Orthorhombic Ba2Sr2TiCoO8 from first principles

This crystal was built from Sr4TiCoO8 (Cmmm; itself a constructed crystal) by replacing 50% of the Sr by Ba in an ordered pattern.

The geometry is from PBEsol (VASP, 520 eV cutoff) under symmetry constraints. Values from the machine-learned potential PET-OMat-S follow a separate relaxation.

Computing times, on virtual CPUs of a shared Intel Xeon server
Method | k-points | One run
PBEsol (VASP) | 7×7×6 | 3.2 min on 16 CPUs
HSE06 (VASP) | 4×4×4 | 3.6 h on 16 CPUs
PET-OMat-S | n/a | under 1 s on 1 CPU
One run is the wall time to compute the 14-atom cell from scratch, at fixed geometry with those k-points, plus any analysis of its bands, orbitals and charges, which differs between methods.

PBEsol often misses the gap of magnetic compounds like this one. The spins were started parallel, and another order may lie lower. The k-mesh alone can make changes of about 3% in the density of states, so its trend here is hardly resolved. A review of the runs doubts the density of states, as the average over energy may be far from the value at the Fermi level itself, and can even change the other way.

The crystal is orthorhombic (Amm2). Its primitive cell in POSCAR format:
Ba2Sr2TiCoO8
1.0
2.7258 -6.4149 0
2.7258 6.4149 0
0 0 5.4494
O Ti Co Ba Sr
8 1 1 2 2
Direct
0.8545 0.1455 0
0.153 0.847 0
0.6499 0.3501 0.5
0.3414 0.6586 0.5
0.2464 0.2464 0.2446
0.7536 0.7536 0.7554
0.7536 0.7536 0.2446
0.2464 0.2464 0.7554
0.4987 0.5013 0.5
0.0014 0.9986 0
0.6487 0.3513 0
0.8527 0.1473 0.5
0.3609 0.6391 0
0.1388 0.8612 0.5

At 0 K, PET-OMat-S finds no imaginary vibration in a supercell of 28 atoms. Its PBEsol energy of mixing from Sr4TiCoO8 and Ba4TiCoO8 in the Cmmm structure is +14 meV/atom.

Property | PBEsol | PET-OMat-S
Formation energy (eV/atom) | −2.634 | n/a
Spin moment per atom (μB) | 0.07 | n/a
Volume per atom (Å³) | 13.61 | 14.42
Bulk modulus (GPa) | n/a | 101

It has no band gap in PBEsol, and the states at the Fermi level are mainly Co d and O p. PBEsol+DMFT in the program w2dynamics has no result, as its self-consistent loop didn't settle.